Relaxed structures from a DFT study of these cases:
- Mn in place of one Al atom in the top plane of the Al(111) surface
- Mn in place of one Al atom 2.4 Å below the Al(111) surface
- Mn in place of one Al atom 4.7 Å below the Al(111) surface

They can include metastable forms, forms that only their symmetry keeps from distorting, and reference structures, such as a clean host or a free molecule. Many lattices were held, and may come from another functional. Learned potentials proposed many of the starting structures, and made any amorphous part.

A slab (41 Al and 1 Mn atoms, net moment 3.1 μB), relaxed in rev-vdW-DF2 with the first 14 atoms held:
42
Lattice="7.553 0 0 -3.7765 6.5411 0 0 0 25.2" pbc="T T F"
Al 4.316 0.623 5.5
Al -0.54 1.557 5.5
Al 2.158 2.492 5.5
Al 4.856 3.426 5.5
Al 0 4.361 5.5
Al 2.697 5.295 5.5
Al -2.158 6.23 5.5
Al 5.935 0.311 7.831
Al 1.079 1.246 7.831
Al 3.776 2.18 7.831
Al -1.079 3.115 7.831
Al 1.618 4.049 7.831
Al 4.316 4.984 7.831
Al -0.54 5.918 7.831
Al 2.7 0.933 10.14
Al 5.395 1.87 10.139
Al 0.545 2.803 10.138
Al 3.235 3.736 10.139
Al -1.621 4.667 10.138
Al 1.077 5.611 10.138
Al 0 0 10.154
Al 4.327 0.627 12.535
Al -0.552 1.568 12.541
Al 2.157 2.479 12.534
Al 4.845 3.432 12.535
Al 0 4.36 12.515
Al 2.694 5.278 12.541
Al -2.142 6.234 12.541
Al 5.966 0.323 14.885
Al 1.075 1.211 14.885
Al 3.777 2.179 14.922
Al -1.117 3.155 14.876
Al 1.602 3.993 14.875
Al 4.29 5.002 14.885
Al -0.484 5.929 14.875
Mn -3.776 6.539 16.971
Al 2.631 0.9 17.246
Al 5.457 1.825 17.246
Al 0.52 2.745 17.229
Al 3.244 3.809 17.246
Al -1.656 4.715 17.229
Al 1.139 5.616 17.228

A slab (41 Al and 1 Mn atoms, net moment 3.2 μB), relaxed in rev-vdW-DF2 with the first 14 atoms held:
42
Lattice="7.553 0 0 -3.7765 6.5411 0 0 0 25.2" pbc="T T F"
Al 4.316 0.623 5.5
Al -0.54 1.557 5.5
Al 2.158 2.492 5.5
Al 4.856 3.426 5.5
Al 0 4.361 5.5
Al 2.697 5.295 5.5
Al -2.158 6.23 5.5
Al 5.935 0.311 7.831
Al 1.079 1.246 7.831
Al 3.776 2.18 7.831
Al -1.079 3.115 7.831
Al 1.618 4.049 7.831
Al 4.316 4.984 7.831
Al -0.54 5.918 7.831
Al 2.692 0.938 10.132
Al 5.395 1.872 10.122
Al -1.615 4.674 10.133
Al 3.774 6.537 10.13
Al 0.544 2.8 10.158
Al 3.237 3.743 10.156
Al 1.071 5.609 10.158
Al 4.274 0.673 12.497
Al -0.562 1.506 12.496
Al 4.91 3.442 12.497
Al -2.161 6.234 12.55
Al 2.121 2.516 12.569
Al 0.031 4.384 12.568
Al 2.696 5.261 12.567
Al 5.908 0.261 14.827
Al 3.739 2.229 14.829
Al -1.022 3.125 14.827
Mn 1.617 4.051 14.804
Al 1.086 1.294 14.869
Al 4.264 4.972 14.872
Al -0.509 5.887 14.87
Al 5.396 1.872 17.175
Al 0.561 2.854 17.196
Al 3.184 3.734 17.199
Al 1.11 5.565 17.188
Al 0.001 0.034 17.263
Al 2.721 0.921 17.261
Al -1.647 4.665 17.261

A slab (41 Al and 1 Mn atoms, net moment 2.3 μB), relaxed in rev-vdW-DF2 with the first 14 atoms held:
42
Lattice="7.553 0 0 -3.7765 6.5411 0 0 0 25.2" pbc="T T F"
Al 4.316 0.623 5.5
Al -0.54 1.557 5.5
Al 2.158 2.492 5.5
Al 4.856 3.426 5.5
Al 0 4.361 5.5
Al 2.697 5.295 5.5
Al -2.158 6.23 5.5
Al 5.935 0.311 7.831
Al 1.079 1.246 7.831
Al 3.776 2.18 7.831
Al -1.079 3.115 7.831
Al 1.618 4.049 7.831
Al 4.316 4.984 7.831
Al -0.54 5.918 7.831
Al 0.54 2.802 10.129
Al 3.21 3.782 10.087
Al -1.646 4.624 10.088
Al -3.725 6.54 10.087
Al 2.742 0.94 10.152
Al 5.38 1.826 10.151
Al 1.048 5.638 10.154
Mn 4.316 0.621 12.404
Al 2.198 2.452 12.449
Al 4.855 3.376 12.426
Al 2.657 5.318 12.425
Al -2.114 6.25 12.425
Al -0.591 1.54 12.452
Al 0.012 4.411 12.452
Al 5.877 0.291 14.65
Al 1.012 1.238 14.732
Al 3.82 2.137 14.65
Al -1.05 3.175 14.732
Al 1.658 3.991 14.733
Al 4.318 4.982 14.691
Al -0.524 5.975 14.651
Al 2.704 0.924 17.057
Al 5.385 1.868 17.056
Al 0.54 2.801 17.103
Al 3.249 3.726 17.079
Al -1.617 4.685 17.083
Al 1.082 5.615 17.058
Al 3.761 6.533 17.082
